Relaxed structures from a DFT study of one Hf atom on free-standing pristine monolayer GaSe

They can include metastable forms and reference structures, such as a clean host or a free molecule. Learned potentials proposed many of the starting structures, and made any amorphous part.

A slab (Ga32HfSe32, net moment 2 μB), relaxed in r2SCAN+rVV10:
65
Lattice="15.0029 0 0 -7.5014 12.9929 0 0 0 19" pbc="T T F"
Se 1.821 1.059 6.313
Se 5.636 1.066 6.327
Se 13.08 1.091 6.301
Se -0.026 4.362 6.342
Se 3.732 4.356 6.312
Se 3.679 10.804 6.314
Se 9.351 1.087 6.412
Se 7.481 4.323 6.424
Se 11.228 4.322 6.41
Se -1.91 7.587 6.382
Se 1.846 7.579 6.382
Se 5.599 7.559 6.382
Se 9.366 7.559 6.389
Se -3.788 10.831 6.406
Se -0.041 10.827 6.391
Se 7.473 10.8 6.379
Ga 3.726 2.163 7.442
Ga 5.552 11.911 7.429
Ga 11.244 2.142 7.55
Ga -0.044 2.173 7.452
Ga -1.895 5.421 7.535
Ga 1.869 5.4 7.515
Ga 7.473 8.628 7.522
Ga -0.028 8.661 7.539
Ga 3.732 8.661 7.519
Ga -5.676 11.925 7.51
Ga -1.905 11.934 7.544
Ga 1.845 11.907 7.531
Ga 7.442 2.163 7.584
Ga 5.583 5.371 7.569
Ga 9.356 5.403 7.572
Ga -3.779 8.66 7.553
Ga 4.469 2.581 9.687
Ga 0.023 2.205 9.89
Ga 5.52 11.894 9.861
Ga -5.598 11.954 9.946
Ga 7.503 2.165 10.012
Ga 11.26 2.151 10.003
Ga -1.889 5.427 9.966
Ga 1.881 5.403 9.953
Ga 5.61 5.382 9.998
Ga 9.374 5.394 10.003
Ga 7.5 8.532 9.955
Ga -3.769 8.665 9.986
Ga -0.017 8.665 9.966
Ga 3.739 8.656 9.953
Ga -1.897 11.938 9.983
Ga 1.843 11.908 9.966
Se 1.924 1.155 11.047
Se 7.425 10.836 11.037
Se 13.254 1.004 11.148
Se -0.016 4.338 11.105
Se 11.264 4.317 11.144
Se -1.892 7.586 11.137
Se 1.861 7.575 11.105
Se 5.609 7.596 11.148
Se -3.792 10.843 11.145
Se -0.03 10.825 11.126
Se 3.714 10.82 11.117
Se 5.659 1.06 11.204
Se 9.415 1.059 11.158
Se 7.505 4.334 11.169
Se 3.717 4.369 11.193
Se 9.38 7.564 11.166
Hf -7.125 12.854 12.699

A slab (Ga32HfSe32), relaxed in r2SCAN+rVV10:
65
Lattice="15.0029 0 0 -7.5014 12.9929 0 0 0 19" pbc="T T F"
Se 2.033 0.991 6.666
Se 12.966 0.991 6.666
Se -0.002 4.515 6.666
Se 7.5 4.342 7.048
Se 5.634 7.574 7.048
Se 9.366 7.574 7.049
Se -0.001 10.828 7.033
Se 5.614 1.09 7.131
Se 9.385 1.09 7.131
Se -1.878 7.567 7.132
Se 1.875 7.567 7.131
Se -3.763 10.833 7.131
Se 3.76 10.833 7.131
Se 3.72 4.314 7.176
Se 11.28 4.314 7.177
Se 7.5 10.862 7.176
Ga -0.002 2.166 7.388
Ga 3.628 2.091 8.21
Ga 11.371 2.091 8.211
Ga 7.5 2.198 8.236
Ga -1.751 5.347 8.211
Ga 1.748 5.347 8.211
Ga 5.643 5.425 8.242
Ga 9.357 5.424 8.243
Ga -3.78 8.646 8.237
Ga 3.777 8.646 8.236
Ga 7.5 8.642 8.242
Ga -0.001 8.694 8.244
Ga -1.849 11.895 8.244
Ga 1.846 11.895 8.244
Ga -5.623 12.053 8.21
Ga 5.62 12.052 8.21
Ga -0.001 2.165 9.693
Ga 7.499 2.193 10.643
Ga -3.776 8.649 10.643
Ga 3.772 8.648 10.643
Ga 3.648 2.098 10.687
Ga 11.352 2.098 10.687
Ga -1.767 5.361 10.687
Ga 1.764 5.361 10.687
Ga 5.645 5.426 10.671
Ga 9.355 5.426 10.671
Ga 7.5 8.639 10.671
Ga -0.001 8.695 10.671
Ga -1.849 11.895 10.671
Ga 1.846 11.895 10.671
Ga -5.619 12.032 10.687
Ga 5.617 12.032 10.686
Se 3.717 4.313 11.744
Se 11.283 4.313 11.745
Se 7.5 10.865 11.745
Se 5.643 1.098 11.771
Se 9.356 1.098 11.771
Se -1.899 7.589 11.771
Se 1.896 7.589 11.771
Se -3.755 10.804 11.771
Se 3.753 10.804 11.77
Se 7.5 4.333 11.851
Se 5.626 7.579 11.851
Se 9.374 7.579 11.851
Se -0.001 10.828 11.878
Hf -0.004 2.165 12.144
Se 2.228 0.879 12.332
Se 12.769 0.877 12.334
Se -0.001 4.741 12.333

A slab (Ga32HfSe32), relaxed in r2SCAN+rVV10:
65
Lattice="15.0029 0 0 -7.5014 12.9929 0 0 0 19" pbc="T T F"
Se 1.903 1.1 6.147
Se 9.39 1.094 6.145
Se 13.139 1.102 6.148
Se 0.027 4.364 6.134
Se 11.278 4.357 6.146
Se 1.9 7.595 6.149
Se 5.641 7.587 6.145
Se 9.411 7.59 6.146
Se -3.71 10.835 6.134
Se 0.025 10.843 6.149
Se 3.761 10.834 6.143
Se 7.523 10.829 6.147
Se 5.656 1.098 6.157
Se 7.528 4.347 6.151
Se 3.777 4.351 6.157
Se -1.849 7.596 6.15
Ga 0.019 2.192 7.277
Ga 3.776 2.181 7.315
Ga 7.53 2.184 7.313
Ga 11.262 2.189 7.318
Ga -1.851 5.432 7.304
Ga 1.9 5.433 7.306
Ga 5.655 5.431 7.312
Ga 9.404 5.43 7.31
Ga -3.724 8.676 7.304
Ga 0.026 8.678 7.309
Ga 3.775 8.672 7.305
Ga 7.526 8.66 7.318
Ga -5.595 11.915 7.277
Ga -1.848 11.924 7.306
Ga 1.895 11.928 7.306
Ga 5.645 11.922 7.279
Ga 0.033 2.206 9.718
Ga 7.535 2.187 9.743
Ga -1.853 5.433 9.738
Ga 1.902 5.434 9.74
Ga 5.661 5.434 9.743
Ga 9.401 5.429 9.74
Ga -3.724 8.674 9.737
Ga 0.027 8.679 9.742
Ga 3.778 8.669 9.738
Ga -5.576 11.921 9.718
Ga -1.846 11.925 9.74
Ga 1.894 11.932 9.738
Ga 5.637 11.918 9.719
Ga 3.805 2.198 9.761
Ga 11.272 2.196 9.767
Ga 7.536 8.666 9.767
Se 1.851 1.07 10.946
Se 5.663 1.098 10.905
Se 9.399 1.099 10.908
Se 0.024 4.349 10.905
Se 7.529 4.348 10.909
Se 3.781 4.358 10.905
Se 11.275 4.36 10.906
Se -1.851 7.595 10.899
Se 1.904 7.594 10.903
Se 5.649 7.592 10.908
Se 9.412 7.586 10.906
Se -3.724 10.841 10.904
Se 0.026 10.847 10.903
Se 3.775 10.842 10.893
Se 13.237 1.055 10.967
Se 7.532 10.939 10.968
Hf 0.059 0.036 12.866

A slab (Ga32HfSe32, net moment 2 μB), relaxed in r2SCAN+rVV10:
65
Lattice="15.0029 0 0 -7.5014 12.9929 0 0 0 19" pbc="T T F"
Se -3.689 10.783 6.185
Se 3.686 10.783 6.185
Se 1.887 1.13 6.257
Se 5.632 1.109 6.324
Se 9.368 1.109 6.324
Se 13.112 1.13 6.257
Se -0.002 4.33 6.35
Se 7.5 4.378 6.346
Se -1.882 7.564 6.32
Se 1.879 7.564 6.32
Se -0.002 10.818 6.29
Se 7.5 10.853 6.298
Se 3.776 4.378 6.361
Se 11.223 4.378 6.361
Se 5.706 7.671 6.551
Se 9.294 7.671 6.551
Ga -5.536 11.917 7.341
Ga 5.533 11.917 7.341
Ga 3.739 2.183 7.448
Ga 11.261 2.183 7.448
Ga -1.888 11.898 7.421
Ga 1.885 11.898 7.421
Ga -0.002 2.144 7.453
Ga 7.5 2.207 7.487
Ga -1.878 5.422 7.503
Ga 1.875 5.422 7.503
Ga -3.713 8.698 7.508
Ga -0.002 8.653 7.464
Ga 3.71 8.698 7.508
Ga 5.649 5.443 7.561
Ga 9.35 5.443 7.561
Ga 7.5 8.884 7.807
Ga -5.615 11.633 9.737
Ga 5.612 11.633 9.737
Ga -0.002 2.178 9.894
Ga 3.81 2.176 9.888
Ga 7.5 2.209 9.921
Ga 11.19 2.176 9.888
Ga -1.88 5.409 9.934
Ga 1.876 5.409 9.934
Ga -0.002 8.642 9.9
Ga -3.71 8.662 9.942
Ga 3.706 8.662 9.942
Ga -1.877 11.889 9.852
Ga 1.874 11.889 9.852
Ga 5.648 5.452 9.981
Ga 9.352 5.452 9.981
Ga 7.5 9.131 10.361
Se 5.635 1.061 11.047
Se 9.365 1.061 11.047
Se -0.002 10.828 11.017
Se 1.851 1.047 11.102
Se 13.149 1.047 11.102
Se -0.002 4.304 11.083
Se 3.744 4.308 11.094
Se 7.5 4.337 11.15
Se 11.255 4.308 11.094
Se -1.85 7.562 11.098
Se 1.847 7.562 11.098
Se 5.587 7.623 11.11
Se 9.413 7.623 11.11
Se -3.704 10.838 11.065
Se 3.7 10.838 11.065
Hf 7.5 12.112 11.523
Se 7.5 10.081 12.815

A slab (Ga32HfSe32, net moment 2 μB), relaxed in r2SCAN+rVV10:
65
Lattice="15.0029 0 0 -7.5014 12.9929 0 0 0 19" pbc="T T F"
Se 3.472 10.735 6.409
Se 13.088 1.222 6.552
Se -0.046 4.422 6.734
Se 7.366 10.844 6.678
Se 9.298 1.11 6.758
Se 7.46 4.337 6.818
Se 11.183 4.408 6.763
Se 1.796 7.574 6.784
Se 1.812 1.039 6.916
Se 3.724 4.315 6.851
Se 5.644 7.609 6.897
Se -1.995 7.678 6.888
Se -0.21 10.844 6.884
Se 5.552 1.032 6.951
Se 9.331 7.669 7.056
Se -4.063 10.953 7.297
Ga 5.306 11.944 7.485
Ga -0.061 2.243 7.848
Ga 11.239 2.19 7.81
Ga 3.677 8.723 7.846
Ga 1.813 11.883 7.819
Ga -1.932 5.46 7.926
Ga 3.665 2.154 8.033
Ga 7.454 2.177 7.994
Ga 1.836 5.425 7.955
Ga 5.603 5.416 8
Ga 9.32 5.411 8.014
Ga -0.055 8.668 7.993
Ga 7.425 8.853 8.082
Ga -3.795 8.737 8.213
Ga -2.018 11.902 8.194
Ga -6.199 12.012 8.414
Ga 5.513 11.783 9.85
Ga 11.261 2.134 10.247
Ga 1.999 11.883 10.246
Ga 0.009 2.364 10.283
Ga 3.77 8.712 10.289
Ga 7.508 2.171 10.428
Ga -1.863 5.391 10.351
Ga 1.908 5.433 10.387
Ga 5.668 5.431 10.42
Ga 9.398 5.351 10.43
Ga 0.055 8.635 10.423
Ga 3.781 2.192 10.46
Ga -3.607 8.537 10.635
Ga 7.545 8.846 10.582
Ga -1.693 11.865 10.61
Hf 7.786 12.277 11.056
Ga -4.843 11.419 11.239
Se 13.23 1.054 11.412
Se 3.871 10.879 11.407
Se 9.442 1.042 11.454
Se 11.304 4.239 11.514
Se -0.004 4.409 11.546
Se 1.963 7.598 11.526
Se 5.618 7.628 11.509
Se 7.514 4.318 11.614
Se 3.784 4.378 11.581
Se 9.404 7.494 11.613
Se 0.258 10.809 11.569
Se 5.649 1.093 11.662
Se 1.798 1.407 11.678
Se -1.731 7.437 11.657
Se -3.013 10.453 12.218
Se 7.781 10.348 12.591

A slab (Ga32HfSe32, net moment 2 μB), relaxed in r2SCAN+rVV10:
65
Lattice="15.0029 0 0 -7.5014 12.9929 0 0 0 19" pbc="T T F"
Se 2.074 1.268 6.668
Se 12.926 1.268 6.668
Se 5.658 1.1 7.313
Se 9.341 1.099 7.313
Se 3.794 4.435 7.279
Se 7.499 4.395 7.325
Se 11.205 4.435 7.28
Se -0.002 10.829 7.317
Se -0.002 4.22 7.431
Se -1.895 7.627 7.357
Se 1.891 7.627 7.357
Se 5.664 7.669 7.442
Se 9.335 7.669 7.441
Se -3.774 10.884 7.395
Se 3.77 10.884 7.394
Se 7.499 10.939 7.8
Ga -0.002 1.657 8.068
Ga 3.674 2.201 8.271
Ga 11.326 2.201 8.271
Ga -5.52 12.386 8.321
Ga 5.516 12.386 8.319
Ga -1.873 5.411 8.442
Ga 1.869 5.411 8.442
Ga 7.5 2.221 8.465
Ga 5.638 5.461 8.517
Ga 9.361 5.461 8.517
Ga -0.002 8.68 8.501
Ga -1.858 11.93 8.475
Ga 1.854 11.93 8.475
Ga -3.765 8.712 8.563
Ga 3.761 8.712 8.563
Ga 7.5 8.668 8.728
Hf 7.499 12.729 10.127
Ga 3.645 2.085 10.747
Ga 11.354 2.084 10.748
Ga -0.003 2.308 10.757
Ga 7.499 2.18 10.883
Ga -1.916 5.412 10.86
Ga 1.912 5.411 10.86
Ga 5.623 5.377 10.946
Ga 9.376 5.377 10.946
Ga -0.002 8.642 10.938
Ga -1.83 11.889 10.906
Ga 1.826 11.889 10.906
Ga -3.718 8.585 10.998
Ga 3.714 8.584 10.998
Ga -5.371 11.601 11.045
Ga 5.366 11.6 11.045
Ga 7.5 8.607 11.152
Se 1.839 0.986 12.023
Se 13.159 0.985 12.024
Se 5.573 1.095 11.966
Se 9.426 1.094 11.966
Se 3.723 4.226 11.997
Se 11.275 4.227 11.997
Se -0.002 4.333 11.987
Se 7.499 4.301 12.111
Se -1.842 7.509 12.119
Se 1.837 7.508 12.119
Se -0.002 10.815 12.112
Se 5.569 7.5 12.194
Se 9.43 7.499 12.195
Se -3.555 10.711 12.245
Se 3.55 10.71 12.246
Se 7.5 10.747 12.332

A slab (Ga32HfSe32, net moment 2 μB), relaxed in r2SCAN+rVV10:
65
Lattice="15.0029 0 0 -7.5014 12.9929 0 0 0 19" pbc="T T F"
Se 7.504 10.821 6.429
Se 1.885 1.163 7.007
Se 13.114 1.166 7
Se 5.56 7.53 7.013
Se 9.435 7.531 7.016
Se -3.677 10.8 7.01
Se 3.676 10.801 7.004
Se 5.623 1.083 7.134
Se 9.376 1.083 7.137
Se 3.757 4.326 7.144
Se 7.5 4.332 7.13
Se 11.242 4.326 7.144
Se -1.886 7.586 7.149
Se 0 10.839 7.147
Se -0.002 4.323 7.154
Se 1.881 7.586 7.152
Ga 7.496 8.714 7.894
Ga -5.674 11.885 7.889
Ga 5.674 11.888 7.883
Ga -0.004 2.123 8.269
Ga 3.735 2.152 8.281
Ga 7.499 2.168 8.286
Ga 11.267 2.151 8.28
Ga -1.882 5.414 8.288
Ga 1.879 5.413 8.289
Ga 5.63 5.429 8.28
Ga 9.369 5.43 8.281
Ga -3.786 8.685 8.27
Ga -0.003 8.667 8.29
Ga 3.783 8.688 8.27
Ga -1.895 11.907 8.282
Ga 1.896 11.905 8.282
Hf 7.498 10.832 9.5
Ga -0.004 2.122 10.731
Ga 11.268 2.15 10.716
Ga 3.736 2.152 10.717
Ga 7.499 2.167 10.71
Ga -1.882 5.414 10.709
Ga 1.878 5.412 10.709
Ga 5.631 5.43 10.715
Ga 9.369 5.428 10.715
Ga -3.786 8.684 10.729
Ga -0.002 8.667 10.711
Ga 3.782 8.687 10.73
Ga -1.897 11.907 10.716
Ga 1.894 11.904 10.717
Ga 7.502 8.713 11.103
Ga -5.677 11.889 11.112
Ga 5.67 11.88 11.118
Se -0.003 4.322 11.844
Se 1.882 7.584 11.848
Se 5.624 1.083 11.863
Se 9.376 1.084 11.86
Se 3.758 4.327 11.853
Se 7.499 4.331 11.866
Se 11.242 4.324 11.852
Se -1.885 7.585 11.85
Se -0.002 10.839 11.853
Se 1.886 1.166 11.993
Se 13.114 1.161 11.996
Se 5.563 7.53 11.983
Se 9.438 7.527 11.984
Se -3.68 10.801 11.988
Se 3.671 10.798 11.998
Se 7.504 10.82 12.571

A slab (Ga32HfSe32), relaxed in r2SCAN+rVV10:
65
Lattice="15.0029 0 0 -7.5014 12.9929 0 0 0 19" pbc="T T F"
Se 7.503 10.229 6.318
Se 9.537 7.449 7.483
Se 5.462 7.45 7.483
Se -3.446 10.759 7.459
Se 3.441 10.758 7.459
Se 7.5 4.286 7.621
Se 3.701 4.201 7.7
Se 11.298 4.2 7.7
Se -1.816 7.488 7.675
Se 1.812 7.488 7.675
Se 1.792 0.996 7.8
Se 5.614 1.04 7.807
Se 9.386 1.04 7.807
Se 13.207 0.994 7.803
Se -0.002 4.23 7.766
Se -0.002 10.807 7.76
Hf 7.5 11.864 8.139
Ga 7.5 8.656 8.167
Ga 5.597 5.367 8.746
Ga 9.402 5.367 8.746
Ga -3.684 8.659 8.714
Ga 3.679 8.658 8.715
Ga 7.5 2.184 8.886
Ga -1.876 5.348 8.868
Ga 1.872 5.348 8.868
Ga -0.002 8.624 8.87
Ga -1.844 11.843 8.938
Ga 1.841 11.843 8.939
Ga -0.002 2.146 9.041
Ga 3.738 2.095 8.971
Ga 11.261 2.095 8.972
Ga -5.063 11.648 8.981
Ga 5.061 11.643 8.981
Ga 7.5 8.862 10.603
Se 7.5 11.35 10.99
Ga 5.657 5.506 11.167
Ga 9.342 5.505 11.167
Ga -3.716 8.769 11.174
Ga 3.711 8.769 11.175
Ga 7.5 2.227 11.311
Ga -1.885 5.421 11.293
Ga 1.88 5.421 11.294
Ga -0.002 8.665 11.302
Ga -5.103 12.196 11.347
Ga 5.1 12.194 11.347
Ga 3.755 2.252 11.405
Ga 11.244 2.251 11.406
Ga -1.871 11.869 11.383
Ga 1.867 11.868 11.384
Ga -0.002 2.161 11.476
Se 5.771 7.816 12.064
Se 9.229 7.815 12.064
Se 7.499 4.444 12.397
Se -1.92 7.596 12.399
Se 1.915 7.596 12.4
Se 5.646 1.106 12.47
Se 9.354 1.105 12.471
Se -0.002 4.386 12.504
Se 3.824 4.468 12.452
Se 11.176 4.467 12.452
Se -0.002 10.797 12.535
Se 1.934 1.22 12.682
Se 13.066 1.219 12.681
Se -3.643 10.743 12.67
Se 3.639 10.742 12.672

A slab (Ga32HfSe32), relaxed in r2SCAN+rVV10:
65
Lattice="15.0029 0 0 -7.5014 12.9929 0 0 0 19" pbc="T T F"
Se 7.501 10.588 6.715
Se -3.521 10.698 6.81
Se -0.03 10.767 6.845
Se -1.847 7.536 6.95
Se 5.595 1.091 6.974
Se 9.364 1.09 6.971
Se 1.753 1.169 6.981
Se 13.262 1.2 7.047
Se 3.747 4.312 7.033
Se 7.507 4.333 6.985
Se 11.268 4.329 6.974
Se 0.024 4.447 7.036
Se 1.92 7.598 6.981
Se 9.35 7.549 7.081
Se 5.663 7.573 7.095
Se 3.792 10.848 7.063
Ga -5.295 11.691 7.928
Ga 1.797 11.85 8.048
Ga 7.494 2.171 8.13
Ga -3.702 8.577 8.128
Ga 0.016 8.655 8.115
Ga -1.777 11.903 8.091
Ga 3.717 2.135 8.179
Ga 11.224 2.159 8.197
Ga -1.913 5.432 8.186
Ga 5.643 5.383 8.187
Ga 9.398 5.355 8.177
Ga 1.925 5.486 8.195
Ga 3.764 8.698 8.182
Ga 0.03 2.419 8.28
Ga 7.509 8.681 8.289
Hf 7.305 12.443 8.361
Ga 4.398 12.512 8.916
Ga -1.887 11.897 10.519
Ga 1.921 11.935 10.487
Ga 3.716 2.127 10.615
Ga 11.295 2.131 10.621
Ga 7.507 2.158 10.564
Ga 5.641 5.37 10.611
Ga 9.404 5.351 10.607
Ga -1.908 5.455 10.623
Ga 1.899 5.466 10.624
Ga -3.762 8.682 10.55
Ga 0.007 8.694 10.558
Ga 3.773 8.659 10.601
Ga 0.03 2.235 10.744
Ga -6.067 11.947 10.655
Ga 7.514 8.695 10.765
Ga 6.006 11.854 10.81
Se -3.894 10.908 11.517
Se 5.628 1.053 11.701
Se 9.38 1.063 11.709
Se 9.43 7.528 11.736
Se -1.88 7.646 11.731
Se -0.011 10.845 11.697
Se 3.816 10.855 11.663
Se 3.746 4.303 11.755
Se 7.514 4.293 11.77
Se 11.277 4.328 11.804
Se 0.003 4.439 11.792
Se 5.612 7.523 11.775
Se 1.873 7.628 11.765
Se 1.874 1.108 11.861
Se 13.178 1.124 11.863
Se 7.552 10.605 12.285

A slab (Ga32HfSe32, net moment 2 μB), relaxed in r2SCAN+rVV10:
65
Lattice="15.0029 0 0 -7.5014 12.9929 0 0 0 19" pbc="T T F"
Se 0.003 4.392 6.183
Se 3.689 10.777 6.183
Se 1.932 1.054 6.257
Se 13.158 1.053 6.293
Se 3.787 4.307 6.322
Se 7.551 4.291 6.344
Se 5.655 7.543 6.322
Se -1.882 7.566 6.317
Se 1.876 7.567 6.289
Se -3.742 10.811 6.348
Se -0.002 10.823 6.317
Se 7.546 10.775 6.255
Se 5.689 1.067 6.359
Se 9.413 7.516 6.359
Se 9.506 1.09 6.548
Se 11.301 4.198 6.548
Ga 0.059 2.225 7.337
Ga 5.595 11.81 7.337
Ga 3.77 2.132 7.446
Ga 1.869 5.393 7.419
Ga 7.531 8.645 7.445
Ga 3.755 8.66 7.419
Ga -1.815 5.414 7.506
Ga 5.672 5.376 7.485
Ga -3.735 8.64 7.502
Ga 0.001 8.65 7.462
Ga 1.896 11.841 7.506
Ga -5.635 11.903 7.452
Ga -1.858 11.89 7.502
Ga 7.548 2.156 7.559
Ga 9.399 5.361 7.559
Ga 11.454 2.038 7.802
Ga -0.227 2.299 9.733
Ga 5.388 12.022 9.733
Ga 1.866 5.407 9.85
Ga 3.742 8.656 9.849
Ga 3.8 2.197 9.886
Ga -1.844 5.434 9.94
Ga 5.674 5.375 9.919
Ga -3.747 8.645 9.932
Ga 7.489 8.587 9.885
Ga -0.008 8.656 9.898
Ga -5.607 11.887 9.893
Ga -1.868 11.898 9.932
Ga 1.864 11.857 9.94
Ga 7.557 2.149 9.98
Ga 9.409 5.357 9.979
Ga 11.674 1.912 10.357
Se 3.747 4.334 11.045
Se 1.885 7.562 11.014
Se 5.612 7.564 11.044
Se 9.408 1.012 11.107
Se 1.839 1.065 11.099
Se 5.613 1.073 11.092
Se 7.517 4.311 11.148
Se 11.32 4.324 11.106
Se 0.044 4.351 11.063
Se -1.867 7.594 11.097
Se 9.368 7.578 11.091
Se -3.764 10.824 11.081
Se -0.018 10.796 11.097
Se 3.746 10.763 11.062
Se 7.492 10.849 11.103
Hf 14.246 0.425 11.522
Se 12.491 1.438 12.817

A slab (Ga32HfSe32, net moment 2 μB), relaxed in r2SCAN+rVV10:
65
Lattice="15.0029 0 0 -7.5014 12.9929 0 0 0 19" pbc="T T F"
Se 12.489 1.438 6.187
Hf 14.251 0.422 7.475
Se 7.515 4.311 7.848
Se 9.402 1.011 7.888
Se 1.844 1.062 7.891
Se 5.612 1.074 7.904
Se 0.043 4.347 7.934
Se 11.317 4.327 7.888
Se -1.867 7.593 7.898
Se 9.368 7.579 7.904
Se -3.764 10.823 7.917
Se -0.019 10.796 7.899
Se 3.748 10.766 7.934
Se 7.494 10.848 7.893
Se 3.746 4.334 7.953
Se 1.886 7.563 7.982
Se 5.611 7.565 7.953
Ga 11.665 1.914 8.635
Ga 7.554 2.15 9.017
Ga 9.407 5.358 9.016
Ga 3.799 2.196 9.111
Ga -1.845 5.433 9.055
Ga 1.865 5.407 9.146
Ga 5.674 5.375 9.077
Ga -3.746 8.644 9.064
Ga 7.49 8.588 9.111
Ga -0.009 8.656 9.097
Ga 3.742 8.658 9.146
Ga -5.605 11.887 9.104
Ga -1.868 11.898 9.064
Ga 1.863 11.857 9.056
Ga -0.221 2.294 9.262
Ga 5.393 12.02 9.263
Ga 11.453 2.038 11.189
Ga 7.547 2.156 11.437
Ga 9.397 5.362 11.436
Ga -1.815 5.413 11.489
Ga 5.672 5.376 11.511
Ga -3.734 8.639 11.494
Ga 0.001 8.65 11.533
Ga 1.896 11.841 11.49
Ga -5.635 11.904 11.545
Ga -1.857 11.89 11.494
Ga 3.77 2.131 11.551
Ga 1.868 5.393 11.577
Ga 7.531 8.646 11.551
Ga 3.756 8.661 11.577
Ga 0.062 2.225 11.658
Ga 5.595 11.811 11.658
Se 9.506 1.091 12.445
Se 11.3 4.198 12.445
Se 5.689 1.066 12.638
Se 9.413 7.516 12.638
Se -3.742 10.81 12.646
Se 1.932 1.054 12.742
Se 13.158 1.054 12.699
Se 3.787 4.307 12.674
Se 7.551 4.291 12.653
Se 5.655 7.543 12.674
Se -1.881 7.566 12.678
Se 1.876 7.568 12.707
Se -0.001 10.822 12.679
Se 7.545 10.776 12.741
Se 0.002 4.391 12.813
Se 3.691 10.778 12.813

A slab (Ga32HfSe32, net moment 2 μB), relaxed in r2SCAN+rVV10:
65
Lattice="15.0029 0 0 -7.5014 12.9929 0 0 0 19" pbc="T T F"
Se 7.499 10.648 6.65
Se -3.46 10.667 6.74
Se 3.456 10.666 6.742
Se 5.541 7.451 6.917
Se 9.459 7.452 6.92
Se 7.499 4.273 7.031
Se -1.808 7.437 7.018
Se 1.806 7.438 7.019
Se -0.002 10.804 7.02
Se 5.56 1.081 7.166
Se 9.439 1.083 7.166
Se 3.686 4.176 7.16
Se 11.314 4.176 7.16
Se 1.745 0.912 7.35
Se 13.254 0.914 7.346
Se -0.001 4.209 7.259
Ga 7.499 8.568 7.918
Ga -3.678 8.572 8.073
Ga 3.677 8.57 8.075
Ga -5.308 11.173 8.131
Ga 5.307 11.185 8.123
Ga 5.601 5.338 8.181
Ga 9.398 5.338 8.181
Ga -0.001 8.624 8.184
Ga -1.855 11.858 8.192
Ga 1.851 11.86 8.192
Ga 7.499 2.152 8.257
Ga -1.892 5.361 8.319
Ga 1.889 5.361 8.32
Ga 3.655 2.046 8.43
Ga 11.345 2.046 8.429
Ga -0.003 2.21 8.57
Hf 7.503 12.321 8.94
Ga 7.499 8.652 10.353
Ga -3.788 8.774 10.516
Ga 3.787 8.773 10.518
Ga 9.374 5.449 10.607
Ga 5.625 5.45 10.607
Ga -0.002 8.704 10.615
Ga -1.884 11.935 10.631
Ga 1.881 11.936 10.63
Ga 7.499 2.213 10.681
Ga -1.9 5.487 10.739
Ga 1.897 5.487 10.739
Ga -5.521 12.361 10.756
Ga 5.521 12.363 10.753
Ga 3.687 2.226 10.877
Ga 11.312 2.225 10.876
Ga -0.005 2.188 11.099
Se 7.5 10.853 11.372
Se 5.652 7.667 11.639
Se 9.348 7.668 11.636
Se 5.648 1.089 11.835
Se 9.35 1.09 11.835
Se 7.499 4.397 11.798
Se -1.926 7.71 11.762
Se 1.922 7.71 11.762
Se -3.783 10.91 11.758
Se -0.001 10.859 11.774
Se 3.782 10.912 11.755
Se 3.798 4.447 11.891
Se 11.202 4.447 11.89
Se -0.002 4.506 11.942
Se 1.933 1.342 12.348
Se 13.064 1.341 12.35
